Relaxed point defects in RbBiZnTe3 (Cmcm)

Each is one defect in a periodic cell, named by the atoms that it adds and removes. Nearby atoms may have rearranged, and its site needn't be the most stable one. Unless it was free, the lattice is the bulk crystal's, which may come from another functional.

One Te vacancy (Bi8Rb8Te23Zn8, charge +2), relaxed in r2SCAN+rVV10:
47
Lattice="-6.6713 7.921 0 -11.1188 -7.921 0 2.2238 7.921 11.755" pbc="T T T"
Bi -17.684 -0.047 0.032
Bi -8.929 -0.007 0.003
Bi -4.558 -0.047 0.036
Te -2.227 2.023 0.549
Te -8.866 -5.838 0.64
Te -11.114 2.11 0.645
Te -6.689 2.094 0.666
Rb -11.158 -3.872 2.704
Rb -4.417 4.07 2.832
Te -13.332 -0.895 2.937
Te -8.919 -0.916 2.94
Te -4.443 -0.895 2.943
Zn -15.585 0.698 2.886
Zn -6.672 0.704 2.914
Zn -11.124 0.767 2.932
Zn -2.21 0.752 2.878
Rb -13.322 4.079 2.922
Rb -8.918 4.07 2.92
Te -6.667 6.992 2.937
Te -15.564 2.116 5.196
Te -11.113 2.106 5.234
Te -6.676 2.124 5.23
Te -2.19 2.13 5.167
Bi -13.512 0.162 5.83
Bi -8.722 0.163 5.824
Bi -11.051 7.883 5.898
Bi -6.725 7.868 5.887
Te -13.322 5.806 6.511
Te -8.894 5.798 6.52
Te -4.459 5.793 6.504
Te -8.82 0.889 8.801
Rb -11.101 3.816 8.803
Rb -6.668 3.843 8.84
Zn -13.266 7.091 8.825
Zn -4.509 7.071 8.825
Zn -8.886 7.187 8.819
Te -11.123 8.81 8.807
Te -6.657 8.815 8.801
Te -2.294 8.801 8.8
Rb -2.265 3.82 8.858
Rb -4.417 11.789 8.885
Zn 0.008 7.702 9.373
Te -13.281 5.778 11.11
Te -8.893 5.806 11.077
Te -4.504 5.775 11.122
Te -6.681 13.696 11.059
Bi -11.07 7.907 11.753

One Te vacancy (Bi8Rb8Te23Zn8, charge -2), relaxed in r2SCAN+rVV10:
47
Lattice="-6.6713 7.921 0 -11.1188 -7.921 0 2.2238 7.921 11.755" pbc="T T T"
Bi -0.097 -0.032 0.05
Bi -4.778 -0.074 0.518
Te -6.834 2.232 0.488
Te -8.95 -5.793 0.683
Te -11.165 2.156 0.663
Te -2.377 1.959 0.909
Zn -6.55 0.602 2.686
Rb -11.173 -3.85 2.926
Te -13.335 -0.863 2.943
Te -8.95 -0.922 2.903
Zn -15.505 0.753 2.944
Zn -11.182 0.763 2.937
Rb -13.298 4.192 2.92
Rb -8.9 4.14 2.975
Rb -4.41 4.12 2.967
Te -6.64 7.014 2.981
Zn -2.385 0.606 3.19
Te -6.523 1.953 4.964
Te -11.059 2.14 5.199
Te -15.522 2.153 5.214
Te -2.073 2.237 5.429
Bi -10.787 7.861 5.363
Bi -8.804 -0.037 5.834
Bi -6.592 7.964 5.902
Bi -13.304 0.081 5.982
Te -13.272 5.814 6.4
Te -8.762 5.773 6.503
Te -4.383 5.84 6.587
Te 0.022 5.865 6.604
Rb -11.145 3.818 8.737
Zn -13.253 7.183 8.691
Zn -8.941 7.187 8.745
Te -11.105 8.794 8.729
Te -8.899 0.859 8.817
Rb -6.656 3.791 8.813
Te -6.668 8.827 8.821
Rb -4.428 11.798 8.771
Rb -2.231 3.856 8.926
Zn -4.394 7.19 8.89
Zn -0.079 7.173 8.942
Te -2.231 8.792 8.913
Te -8.976 5.825 11.038
Te -13.372 5.857 11.016
Te -4.591 5.778 11.133
Te -6.752 13.731 11.24
Bi -11.166 7.991 11.658
Bi -6.751 7.955 11.737

One Te vacancy (Bi8Rb8Te23Zn8, charge -3, atomic moments summing to 0.7 μB), relaxed in r2SCAN+rVV10:
47
Lattice="-6.6713 7.921 0 -11.1188 -7.921 0 2.2238 7.921 11.755" pbc="T T T"
Bi -0.091 -0.032 0.055
Bi -4.74 -0.103 0.533
Te -6.808 2.214 0.531
Te -8.941 -5.797 0.678
Te -11.164 2.153 0.688
Te -2.349 1.975 0.887
Zn -6.526 0.538 2.733
Rb -11.169 -3.847 2.917
Te -13.342 -0.86 2.94
Zn -15.54 0.717 2.931
Rb -13.299 4.203 2.922
Te -6.641 6.989 2.926
Te -8.945 -0.93 2.959
Zn -11.16 0.728 2.952
Rb -8.902 4.146 2.974
Rb -4.416 4.102 2.969
Zn -2.385 0.55 3.157
Te -6.553 1.974 4.997
Te -11.073 2.141 5.203
Te -15.52 2.154 5.188
Bi -10.823 7.829 5.349
Te -2.092 2.227 5.389
Bi -8.815 -0.035 5.828
Bi -6.595 8.009 5.891
Bi -13.314 0.076 5.99
Te -13.298 5.812 6.413
Te -8.762 5.784 6.486
Te -4.396 5.85 6.593
Te 0.02 5.87 6.625
Rb -11.151 3.837 8.737
Zn -13.295 7.225 8.689
Zn -8.932 7.192 8.736
Te -11.111 8.781 8.685
Te -8.898 0.932 8.827
Rb -6.645 3.81 8.803
Te -6.67 8.801 8.813
Rb -4.431 11.772 8.786
Rb -2.236 3.846 8.913
Zn -4.401 7.201 8.898
Zn -0.043 7.22 8.94
Te -2.226 8.787 8.956
Te -8.959 5.835 11.035
Te -13.372 5.867 11
Te -4.584 5.792 11.148
Te -6.735 13.733 11.22
Bi -11.155 7.988 11.647
Bi -6.747 7.994 11.745

One Zn vacancy (Bi8Rb8Te24Zn7, charge -2), relaxed in r2SCAN+rVV10:
47
Lattice="-6.6713 7.921 0 -11.1188 -7.921 0 2.2238 7.921 11.755" pbc="T T T"
Bi -13.233 0.122 0.112
Bi -9.004 0.083 0.124
Te -11.107 2.221 0.456
Te -8.915 -5.805 0.678
Te -6.659 2.099 0.676
Te -2.225 2.103 0.664
Rb -11.13 -3.784 2.936
Te -8.744 -0.988 2.938
Te -13.458 -0.931 2.933
Te -4.39 -0.94 2.936
Zn -15.624 0.67 2.934
Zn -6.621 0.658 2.935
Zn -2.231 0.735 2.935
Rb -13.226 3.935 2.938
Rb -8.964 3.935 2.938
Rb -4.481 4.056 2.942
Te -6.736 6.981 2.935
Te -15.579 2.115 5.191
Te -6.65 2.092 5.2
Te -2.214 2.099 5.21
Te -11.103 2.221 5.416
Bi -13.224 0.121 5.756
Bi -8.995 0.085 5.753
Bi -11.129 7.89 5.894
Bi -6.638 7.899 5.902
Te -13.353 5.816 6.526
Te -4.436 5.819 6.528
Te -0.009 5.846 6.504
Te -8.891 5.818 6.578
Te -8.875 0.893 8.812
Rb -6.657 3.845 8.816
Rb -2.225 3.841 8.766
Zn -13.33 7.157 8.811
Zn -8.88 7.21 8.85
Zn -4.434 7.151 8.815
Zn 0.008 7.211 8.788
Te -11.122 8.81 8.806
Te -6.644 8.81 8.82
Te -2.234 8.809 8.821
Rb -4.436 11.774 8.808
Rb -11.124 3.843 8.866
Te -13.335 5.82 11.094
Te -8.9 5.841 11.13
Te -4.462 5.816 11.101
Te -6.666 13.737 11.057
Bi -15.546 7.895 11.727
Bi -2.249 7.898 11.733

One Bi vacancy (Bi7Rb8Te24Zn8, charge -3), relaxed in r2SCAN+rVV10:
47
Lattice="-6.6713 7.921 0 -11.1188 -7.921 0 2.2238 7.921 11.755" pbc="T T T"
Te -8.851 -5.782 0.624
Te -2.245 2.131 0.645
Te -11.11 2.093 0.669
Te -6.692 2.105 0.666
Rb -11.115 -3.873 2.825
Zn -2.141 0.749 2.826
Zn -15.666 0.751 2.812
Rb -8.883 4.103 2.85
Rb -4.468 4.099 2.835
Te -13.346 -0.914 2.936
Te -8.904 -0.916 2.947
Te -4.448 -0.899 2.936
Zn -11.105 0.721 2.919
Zn -6.706 0.719 2.913
Rb -13.343 4.087 2.877
Te -6.674 7.02 2.852
Te -15.587 2.073 5.176
Te -11.135 2.134 5.193
Te -6.64 2.136 5.187
Te -2.198 2.081 5.181
Bi -6.676 7.812 5.726
Bi -13.342 0 5.873
Bi -4.447 0.003 5.872
Bi -8.888 0.116 6.019
Te -13.366 5.85 6.564
Te -8.924 5.795 6.558
Te -4.431 5.791 6.556
Te 0.026 5.852 6.57
Zn -8.858 7.205 8.837
Zn -4.462 7.204 8.83
Te -11.114 8.826 8.809
Te -6.662 8.841 8.8
Te -2.216 8.835 8.809
Te -8.89 0.905 8.892
Rb -11.098 3.827 8.91
Rb -6.678 3.823 8.898
Rb -2.22 3.842 8.869
Zn -13.424 7.173 8.925
Zn 0.105 7.172 8.935
Rb -4.45 11.793 8.915
Te -13.315 5.8 11.111
Te -8.873 5.822 11.086
Te -4.462 5.82 11.072
Te -6.708 13.703 11.122
Bi -2.068 7.928 11.749
Bi -11.273 7.916 11.751
Bi -6.667 7.923 11.751

One interstitial Te atom (Bi8Rb8Te25Zn8, charge -2), loosely relaxed in r2SCAN+rVV10:
49
Lattice="-6.6713 7.921 0 -11.1188 -7.921 0 2.2238 7.921 11.755" pbc="T T T"
Bi -13.377 -0.534 0.02
Bi -4.502 -0.308 0.088
Te -11.218 2.111 0.608
Te -8.935 -5.938 0.661
Te -2.311 1.606 0.678
Te -6.452 2.097 0.737
Te -13.361 -3.359 0.999
Rb -8.857 4.02 2.754
Rb -13.455 4.053 2.83
Te -8.932 -0.792 2.886
Zn -11.171 0.887 2.933
Te -6.574 6.914 2.94
Te -4.506 -1.105 3.046
Zn -2.24 0.462 3.012
Zn -15.499 0.731 2.953
Zn -6.62 0.683 2.954
Rb -10.922 -3.771 3.279
Te -13.269 -0.768 3.291
Rb -4.529 4.07 3.418
Te -2.158 2.036 5.159
Te -6.74 2.086 5.235
Te -15.564 2.155 5.239
Te -11.067 2.308 5.217
Bi -8.983 0.026 5.861
Bi -4.459 0.096 5.911
Bi -6.612 7.874 5.854
Bi -13.281 0.279 5.994
Te -13.399 5.882 6.381
Te -8.896 5.876 6.466
Te -4.326 5.949 6.613
Te -0.085 5.921 6.606
Rb -6.67 3.843 8.61
Zn -13.404 7.39 8.58
Rb -4.423 11.807 8.584
Zn -8.831 7.405 8.657
Te -6.589 9.012 8.741
Te -9.003 1.026 8.812
Te -11.123 8.919 8.75
Rb -2.284 3.868 8.865
Rb -11.089 3.951 8.874
Zn -0.056 7.228 8.917
Zn -4.402 7.286 8.894
Te -2.209 8.882 9.118
Te -13.49 5.842 10.624
Te -8.622 6.002 10.825
Te -4.672 5.75 11.035
Te -6.643 13.561 11.045
Bi -15.516 7.841 11.724
Bi -6.661 8.149 11.695

One interstitial Te atom (Bi8Rb8Te25Zn8, charge -1, atomic moments summing to 0.7 μB), loosely relaxed in r2SCAN+rVV10:
49
Lattice="-6.6713 7.921 0 -11.1188 -7.921 0 2.2238 7.921 11.755" pbc="T T T"
Bi -13.342 -0.488 0.007
Bi -4.567 -0.162 0.037
Te -2.233 1.766 0.5
Te -8.819 -5.946 0.605
Te -11.259 2.05 0.574
Te -6.554 2.164 0.72
Te -13.392 -3.42 1.343
Rb -8.923 4.064 2.798
Te -8.908 -0.789 2.867
Zn -2.244 0.675 2.914
Zn -15.51 0.766 2.937
Zn -11.164 0.84 2.912
Rb -13.377 4.098 2.853
Te -6.639 7.046 2.897
Te -4.464 -0.95 2.997
Zn -6.642 0.751 2.962
Te -13.301 -0.795 3.202
Rb -10.796 -3.754 3.387
Rb -4.74 4.135 3.536
Te -2.199 2.099 5.145
Te -11.075 2.217 5.199
Te -6.776 2.044 5.296
Te -15.491 2.117 5.254
Bi -6.639 7.937 5.834
Bi -8.976 -0.028 5.855
Bi -4.441 0.055 5.902
Bi -13.286 0.156 5.989
Te -13.368 5.84 6.368
Te -8.869 5.86 6.422
Te -4.388 5.93 6.621
Te -0.076 5.857 6.641
Zn -13.378 7.279 8.601
Rb -6.632 3.805 8.658
Rb -11.077 3.917 8.72
Zn -8.811 7.286 8.673
Te -6.636 8.967 8.741
Rb -4.466 11.787 8.653
Te -8.953 0.966 8.775
Te -11.099 8.828 8.797
Rb -2.281 3.869 8.89
Zn -0.047 7.225 8.913
Zn -4.445 7.291 8.873
Te -2.228 8.889 9.019
Te -13.445 5.765 10.699
Te -8.636 5.879 10.855
Te -4.602 5.798 11.062
Te -6.683 13.668 11.102
Bi -15.432 7.853 11.675
Bi -6.68 8.11 11.692

One interstitial Rb atom (Bi8Rb9Te24Zn8, charge +1), loosely relaxed in r2SCAN+rVV10:
49
Lattice="-6.6713 7.921 0 -11.1188 -7.921 0 2.2238 7.921 11.755" pbc="T T T"
Bi -4.396 0.01 0.03
Te -8.901 -5.771 0.635
Te -6.793 2.011 0.616
Te -2.035 2.012 0.638
Te -11.171 2.143 0.654
Rb -4.415 4.274 1.391
Rb -11.116 -3.815 2.928
Te -13.413 -0.901 2.92
Te -8.977 -0.908 2.915
Te -4.415 -0.893 2.92
Zn -11.195 0.749 2.91
Zn -6.716 0.694 2.917
Zn -2.122 0.674 2.914
Zn -15.572 0.787 2.915
Rb -13.372 4.121 2.917
Rb -8.9 4.067 2.921
Te -6.567 6.951 2.916
Rb -4.465 4.261 4.441
Te -6.798 1.989 5.23
Te -2.052 2.013 5.199
Te -15.563 2.143 5.204
Te -11.156 2.132 5.172
Bi -9.032 -0.068 5.838
Bi -11.065 7.922 5.812
Bi -13.352 0.104 5.928
Bi -6.571 7.899 5.937
Te -13.36 5.869 6.335
Te -8.846 5.832 6.497
Te -0.111 5.807 6.547
Te -4.374 6.034 7.073
Zn -13.327 7.504 8.417
Rb -11.093 3.921 8.568
Te -11.049 8.966 8.728
Rb -4.466 11.804 8.659
Te -8.962 0.997 8.751
Zn -8.919 7.19 8.775
Zn -0.014 7.187 8.817
Te -6.744 8.922 8.839
Rb -6.691 3.883 8.941
Te -2.148 8.971 8.865
Rb -2.209 3.918 9.029
Zn -4.433 7.513 9.175
Te -13.271 6.018 10.515
Te -8.995 5.816 11.047
Te -6.628 13.752 11.098
Te -4.464 5.885 11.261
Bi -15.46 7.892 11.641
Bi -6.809 7.877 11.749
Bi -11.138 8.021 11.667

One interstitial Zn atom (Bi8Rb8Te24Zn9, charge +2), relaxed in r2SCAN+rVV10:
49
Lattice="-6.6713 7.921 0 -11.1188 -7.921 0 2.2238 7.921 11.755" pbc="T T T"
Bi -11.105 -7.762 0.016
Bi -8.811 0.069 0.037
Zn -13.353 -2.913 0.472
Te -8.83 -5.689 0.709
Te -11.07 2.146 0.686
Te -6.741 2.154 0.658
Te -2.238 2.323 0.706
Te -13.347 -1.041 2.772
Te -8.864 -0.944 2.93
Te -4.425 -0.777 2.882
Zn -11.088 0.637 2.906
Zn -15.556 0.718 2.933
Te -6.726 7.126 2.916
Zn -6.701 0.787 2.963
Zn -2.252 0.888 3.022
Rb -13.252 4.114 3.04
Rb -8.939 4.124 3.045
Rb -10.983 -3.896 3.234
Rb -4.608 4.072 3.185
Te -11.167 1.945 5.186
Te -15.441 1.975 5.245
Te -6.745 2.08 5.264
Te -2.214 2.142 5.321
Bi -4.463 -0.001 5.834
Bi -8.899 -0.076 5.867
Bi -2.204 7.704 5.864
Bi -6.658 7.915 5.883
Te -13.309 5.786 6.526
Te -8.928 5.822 6.484
Te -4.516 5.727 6.561
Te 0.061 5.697 6.601
Rb -11.111 3.744 8.598
Zn -8.991 7.182 8.743
Te -2.23 8.748 8.713
Te -8.853 0.863 8.801
Rb -6.715 3.852 8.798
Zn -4.48 7.127 8.799
Zn 0.05 7.143 8.822
Zn -13.281 7.185 8.758
Te -6.721 8.74 8.838
Te -11.138 8.868 8.763
Rb -4.448 11.697 8.85
Rb -2.179 3.855 8.865
Te -8.918 5.769 11.046
Te -13.419 5.839 11.111
Te -4.38 5.834 11.145
Te -6.631 13.853 11.181
Bi -2.292 7.916 11.68
Bi -11.09 8.247 11.715

One interstitial Bi atom (Bi9Rb8Te24Zn8, charge +5), loosely relaxed in r2SCAN+rVV10:
49
Lattice="-6.6713 7.921 0 -11.1188 -7.921 0 2.2238 7.921 11.755" pbc="T T T"
Bi -8.942 -0.133 0.04
Bi -13.241 -0.03 0
Te -2.096 2.2 0.474
Te -8.724 -5.835 0.552
Te -11.16 1.997 0.601
Te -6.443 2.283 0.927
Bi -4.063 3.944 1.581
Rb -9.155 3.983 2.602
Te -4.395 -0.997 2.863
Zn -11.117 0.671 2.917
Zn -2.584 0.935 2.86
Rb -13.298 4.064 2.862
Rb -11.034 -3.871 2.964
Te -13.417 -0.946 2.959
Te -8.767 -0.869 2.966
Zn -6.526 0.635 3.027
Zn -15.423 0.961 2.954
Te -6.831 7.771 3.02
Rb -6.227 4.711 4.101
Te -3.418 2.6 4.788
Te -10.903 2.034 5.209
Te -15.373 2.223 5.317
Te -6.041 1.726 5.424
Bi -9.03 -0.264 5.891
Bi -13.231 0.125 5.87
Bi -10.888 7.172 5.933
Bi -6.383 8.062 6.043
Te -13.234 5.502 6.484
Te -0.001 5.73 6.529
Te -8.485 5.58 6.664
Te -4.363 6.029 6.664
Zn -13.198 7.171 8.526
Rb -10.879 3.768 8.737
Te -10.907 8.555 8.742
Te -8.731 0.766 8.796
Zn 0.052 7.157 8.83
Te -2.09 8.876 8.82
Rb -2.209 3.817 8.948
Zn -8.644 7.02 8.886
Rb -4.421 11.721 8.868
Rb -6.397 3.659 8.972
Zn -4.352 7.34 8.969
Te -6.619 8.872 8.957
Te -13.329 5.759 10.969
Te -6.595 13.77 11.127
Te -8.709 5.729 11.223
Te -4.355 5.854 11.155
Bi -2.137 7.798 11.682
Bi -15.315 7.855 11.738

One interstitial Bi atom (Bi9Rb8Te24Zn8, charge +3), loosely relaxed in r2SCAN+rVV10:
49
Lattice="-6.6713 7.921 0 -11.1188 -7.921 0 2.2238 7.921 11.755" pbc="T T T"
Bi -8.754 0.131 0.038
Bi -13.341 0.572 0.012
Te -2.272 1.924 0.613
Te -11.049 2.261 0.649
Te -8.973 -5.67 0.684
Bi -13.301 -2.946 0.65
Te -6.618 2.115 0.665
Te -8.892 -0.875 2.928
Te -4.438 -0.888 2.937
Te -13.338 -0.736 2.948
Zn -11.026 0.811 2.929
Te -6.661 7.069 2.942
Zn -15.633 0.826 2.971
Zn -6.664 0.758 2.981
Rb -13.327 4.102 3.022
Rb -8.873 4.114 3.036
Zn -2.233 0.725 3.056
Rb -4.573 4.078 3.305
Rb -10.992 -3.824 3.363
Te -11.123 2.076 5.219
Te -15.486 2.058 5.292
Te -6.731 2.067 5.268
Te -2.213 2.102 5.279
Bi -4.479 -0.022 5.819
Bi -8.933 -0.037 5.881
Bi -6.634 7.918 5.891
Bi -2.194 7.862 5.962
Te -13.347 5.792 6.477
Te -8.908 5.834 6.464
Te -4.446 5.796 6.555
Te 0.007 5.77 6.587
Rb -11.096 3.741 8.511
Rb -6.689 3.803 8.634
Zn -13.29 7.211 8.677
Zn -8.954 7.239 8.673
Rb -4.489 11.653 8.702
Te -8.862 0.841 8.835
Rb -2.207 3.854 8.797
Zn -4.49 7.134 8.817
Te -11.13 8.843 8.784
Te -6.716 8.776 8.831
Zn 0.024 7.123 8.856
Te -2.221 8.759 8.858
Te -13.478 5.676 10.908
Te -8.73 5.749 10.92
Te -4.537 5.753 11.119
Te -6.63 13.699 11.157
Bi -2.338 7.712 11.716
Bi 2.199 7.904 11.754

One interstitial Bi atom (Bi9Rb8Te24Zn8, charge +4, atomic moments summing to 0.6 μB), loosely relaxed in r2SCAN+rVV10:
49
Lattice="-6.6713 7.921 0 -11.1188 -7.921 0 2.2238 7.921 11.755" pbc="T T T"
Bi -8.941 -0.127 0.033
Bi -13.258 -0.031 0.017
Te -2.047 2.187 0.424
Te -8.746 -5.847 0.559
Te -11.154 1.999 0.623
Te -6.404 2.293 0.961
Bi -3.966 3.862 1.732
Rb -9.112 4.02 2.628
Zn -2.446 0.905 2.846
Te -4.385 -0.966 2.868
Te -8.805 -0.948 2.934
Zn -11.091 0.637 2.923
Rb -13.273 4.051 2.867
Rb -11.072 -3.913 3.043
Te -13.406 -0.959 2.967
Zn -6.574 0.631 3.046
Zn -15.437 0.914 2.95
Te -6.776 7.593 2.977
Rb -6.155 4.59 4.237
Te -3.194 2.615 4.692
Te -10.876 2.026 5.193
Te -15.372 2.229 5.273
Te -6.482 1.628 5.498
Bi -8.936 -0.255 5.881
Bi -13.189 0.126 5.873
Bi -10.989 7.414 5.894
Bi -6.399 8.076 6.015
Te -13.207 5.534 6.486
Te -8.553 5.712 6.608
Te -0.071 5.715 6.555
Te -4.361 6.063 6.68
Zn -13.193 7.155 8.585
Rb -10.862 3.79 8.682
Te -8.761 0.744 8.794
Zn 0.042 7.14 8.817
Te -10.943 8.617 8.767
Te -2.09 8.903 8.817
Rb -4.422 11.762 8.828
Rb -6.464 3.698 8.927
Rb -2.236 3.818 8.923
Zn -8.675 7.079 8.863
Te -6.617 8.908 8.937
Zn -4.353 7.385 8.964
Te -13.288 5.713 10.989
Te -4.343 5.876 11.136
Te -6.618 13.754 11.123
Te -8.71 5.75 11.189
Bi -15.294 7.782 11.717
Bi -2.125 7.831 11.692

One interstitial Bi atom (Bi9Rb8Te24Zn8, charge +2, atomic moments summing to 0.7 μB), relaxed in r2SCAN+rVV10:
49
Lattice="-6.6713 7.921 0 -11.1188 -7.921 0 2.2238 7.921 11.755" pbc="T T T"
Bi -8.743 0.157 0.041
Bi -13.335 0.408 0.04
Bi -6.712 7.877 0.011
Bi -13.257 -3.171 0.276
Te -8.936 -5.742 0.677
Te -11.099 2.212 0.657
Te -6.585 2.176 0.7
Te -2.298 1.843 0.817
Te -8.89 -0.864 2.929
Zn -11.076 0.779 2.942
Te -4.481 -0.924 2.974
Te -13.338 -0.797 2.982
Zn -15.592 0.795 2.984
Zn -6.665 0.78 2.977
Rb -13.359 4.099 3
Rb -8.872 4.115 3.005
Te -6.635 7.023 2.962
Zn -2.23 0.618 3.179
Rb -4.481 4.081 3.246
Rb -11.068 -3.812 3.273
Te -11.11 2.123 5.199
Te -15.53 2.113 5.273
Te -6.703 2.092 5.267
Te -2.216 2.087 5.341
Bi -13.321 0.019 5.914
Bi -8.936 0.003 5.879
Bi -4.49 -0.025 5.855
Bi -6.618 7.925 5.898
Te -13.388 5.82 6.473
Te -8.891 5.843 6.459
Te -4.417 5.83 6.549
Te -0.019 5.828 6.568
Rb -11.115 3.775 8.451
Rb -6.652 3.793 8.626
Zn -13.34 7.209 8.707
Zn -8.904 7.228 8.694
Rb -4.495 11.698 8.689
Te -8.899 0.887 8.844
Rb -2.226 3.856 8.813
Zn -4.456 7.168 8.818
Te -11.128 8.799 8.822
Te -6.682 8.819 8.821
Zn -0.004 7.161 8.851
Te -2.221 8.801 8.887
Te -13.591 5.734 10.919
Te -8.552 5.84 10.932
Te -4.53 5.782 11.116
Te -6.669 13.707 11.142
Bi -2.338 7.747 11.734

Te in place of one Rb atom (Bi8Rb7Te25Zn8, charge +1), loosely relaxed in r2SCAN+rVV10:
48
Lattice="-6.6713 7.921 0 -11.1188 -7.921 0 2.2238 7.921 11.755" pbc="T T T"
Bi -13.236 -0.113 0.019
Bi -4.561 -0.036 0.003
Bi -8.901 0.135 0.019
Te -11.16 2.152 0.647
Te -6.662 2.166 0.654
Te -9.012 -5.76 0.803
Te -2.088 2.149 0.78
Te -11.062 -5.051 2.81
Te -13.211 -1.02 2.941
Te -8.94 -0.868 2.928
Te -4.53 -0.895 2.936
Zn -15.454 0.481 2.942
Zn -11.127 0.787 2.939
Zn -6.771 0.795 2.949
Rb -8.965 4.075 2.934
Te -6.646 6.845 2.931
Zn -2.245 0.549 2.953
Rb -4.36 4.036 2.959
Rb -13.456 4.114 2.954
Te -15.646 2.129 5.071
Te -2.135 2.123 5.126
Te -11.16 2.158 5.217
Te -6.699 2.179 5.223
Bi -6.685 7.858 5.847
Bi -13.281 -0.026 5.863
Bi -4.534 0.048 5.882
Bi -8.925 0.088 5.858
Te -4.427 5.812 6.531
Te -13.354 5.884 6.509
Te -8.973 5.854 6.519
Te -0.03 5.861 6.522
Rb -6.707 3.887 8.744
Te -8.901 0.916 8.844
Rb -11.123 3.858 8.785
Rb -2.221 3.852 8.783
Zn -13.348 7.21 8.823
Zn -8.904 7.222 8.794
Zn -4.445 7.215 8.78
Zn -0.009 7.195 8.818
Te -6.666 8.839 8.778
Te -2.227 8.845 8.806
Te -11.142 8.867 8.831
Rb -4.455 11.802 8.784
Te -13.311 5.799 11.081
Te -8.892 5.862 11.094
Te -4.441 5.871 11.103
Te -6.716 13.74 11.106
Bi -4.46 15.721 11.754

Te in place of one Rb atom (Bi8Rb7Te25Zn8, charge +3), relaxed in r2SCAN+rVV10:
48
Lattice="-6.6713 7.921 0 -11.1188 -7.921 0 2.2238 7.921 11.755" pbc="T T T"
Bi -8.929 0.132 0.031
Te -6.691 2.149 0.641
Te -11.172 2.155 0.635
Te -9.075 -5.746 0.924
Te -1.978 2.191 0.893
Te -11.082 -4.784 2.917
Te -13.214 -1.019 2.937
Te -8.96 -0.879 2.937
Te -4.516 -0.907 2.933
Zn -15.467 0.4 2.945
Zn -2.251 0.461 2.93
Zn -11.123 0.813 2.932
Zn -6.763 0.789 2.931
Rb -4.417 4.034 2.917
Rb -13.393 4.131 2.937
Rb -8.963 4.053 2.922
Te -6.657 6.848 2.934
Te -15.754 2.164 4.966
Te -1.99 2.199 4.959
Te -11.157 2.164 5.225
Te -6.681 2.168 5.214
Bi -8.915 0.147 5.839
Bi -13.222 -0.072 5.871
Bi -4.596 -0.029 5.888
Bi -6.684 7.796 5.887
Te -11.125 -2.052 6.502
Te -8.942 5.847 6.495
Te -4.44 5.822 6.522
Te -13.348 5.886 6.489
Rb -6.696 3.866 8.741
Te -8.906 0.908 8.845
Rb -11.125 3.851 8.78
Rb -2.219 3.871 8.811
Zn -13.355 7.219 8.828
Zn -8.903 7.198 8.795
Zn -4.453 7.213 8.79
Zn -0.009 7.199 8.827
Te -11.128 8.848 8.823
Te -6.68 8.822 8.783
Te -2.232 8.837 8.802
Rb -4.468 11.779 8.845
Te -13.325 5.799 11.081
Te -8.907 5.838 11.111
Te -4.459 5.878 11.127
Te -6.693 13.756 11.119
Bi -2.376 7.875 11.741
Bi -4.443 15.707 11.737
Bi -10.994 7.81 11.751

Te in place of one Rb atom (Bi8Rb7Te25Zn8, charge -1), loosely relaxed in r2SCAN+rVV10:
48
Lattice="-6.6713 7.921 0 -11.1188 -7.921 0 2.2238 7.921 11.755" pbc="T T T"
Bi -13.208 -0.1 0.033
Bi -0.098 -0.066 0.005
Bi -4.444 -0.044 0.019
Bi -8.839 0.085 0.008
Te -2.326 2.002 0.582
Te -6.614 2.14 0.625
Te -11.168 2.159 0.67
Te -9.192 -5.695 0.818
Te -10.753 -4.166 2.488
Te -13.239 -0.959 2.934
Te -8.877 -0.775 2.943
Zn -2.129 0.82 2.942
Rb -4.302 4.074 2.934
Te -6.662 6.974 2.947
Te -4.454 -0.852 2.965
Zn -15.498 0.627 2.96
Zn -11.115 0.81 2.96
Zn -6.687 0.816 2.964
Rb -13.539 4.148 2.978
Rb -8.928 4.084 2.962
Te -15.474 1.983 5.244
Te -2.165 2.12 5.234
Te -6.651 2.208 5.228
Te -11.155 2.127 5.257
Bi -8.902 -0.012 5.89
Bi -4.423 0.142 5.88
Bi -6.65 7.919 5.867
Bi -2.218 7.895 5.886
Te -11.008 -2.174 6.531
Te -4.461 5.772 6.52
Te -13.322 5.855 6.541
Te -8.953 5.862 6.522
Rb -6.753 3.856 8.721
Te -8.917 0.883 8.849
Rb -11.147 3.833 8.803
Rb -2.237 3.856 8.772
Zn -4.473 7.121 8.81
Zn 0.018 7.064 8.801
Zn -13.336 7.189 8.819
Zn -8.911 7.259 8.774
Te -2.217 8.725 8.814
Te -11.166 8.882 8.844
Te -6.657 8.861 8.796
Rb -4.382 11.733 8.795
Te -8.932 5.904 11.045
Te -13.321 5.846 11.116
Te -4.61 5.757 11.071
Te -6.72 13.612 11.09

Te in place of one Rb atom (Bi8Rb7Te25Zn8, charge -3), loosely relaxed in r2SCAN+rVV10:
48
Lattice="-6.6713 7.921 0 -11.1188 -7.921 0 2.2238 7.921 11.755" pbc="T T T"
Bi -4.426 -0.009 0.122
Te -2.292 2.033 0.505
Te -8.91 -5.884 0.598
Te -11.172 2.107 0.632
Te -6.677 2.089 0.649
Te -10.935 -3.924 2.911
Te -4.698 -1.044 2.93
Te -13.356 -0.862 2.937
Te -9.012 -0.842 2.943
Zn -6.8 0.707 2.931
Zn -15.522 0.765 2.941
Zn -11.201 0.776 2.935
Zn -1.104 1.848 2.923
Rb -13.705 4.041 2.931
Rb -8.923 4.111 2.927
Rb -4.239 4.057 2.929
Te -6.665 7.129 2.934
Te -11.162 2.118 5.236
Te -6.658 2.101 5.207
Te -2.277 2.034 5.345
Te -4.46 9.963 5.285
Bi -4.422 -0.01 5.733
Bi -8.962 -0.106 5.893
Bi -6.706 7.883 5.889
Bi -2.303 7.96 5.881
Te -8.928 5.744 6.469
Te -4.461 5.762 6.533
Te -13.42 5.724 6.55
Te 0.024 5.731 6.59
Te -8.892 0.851 8.815
Rb -11.139 3.789 8.793
Rb -6.675 3.776 8.772
Rb -2.242 3.791 8.816
Zn -13.339 7.105 8.79
Zn -8.941 7.068 8.789
Zn -4.448 7.104 8.833
Zn -0.028 7.085 8.818
Te -11.138 8.74 8.776
Te -2.241 8.742 8.849
Te -6.688 8.762 8.818
Rb -4.465 11.689 8.832
Te -8.872 5.706 11.006
Te -4.523 5.719 11.072
Te -13.369 5.753 11.082
Te -6.705 13.668 11.134
Bi -6.749 7.792 11.733
Bi -11.204 7.948 11.737
Bi 2.184 7.882 11.733
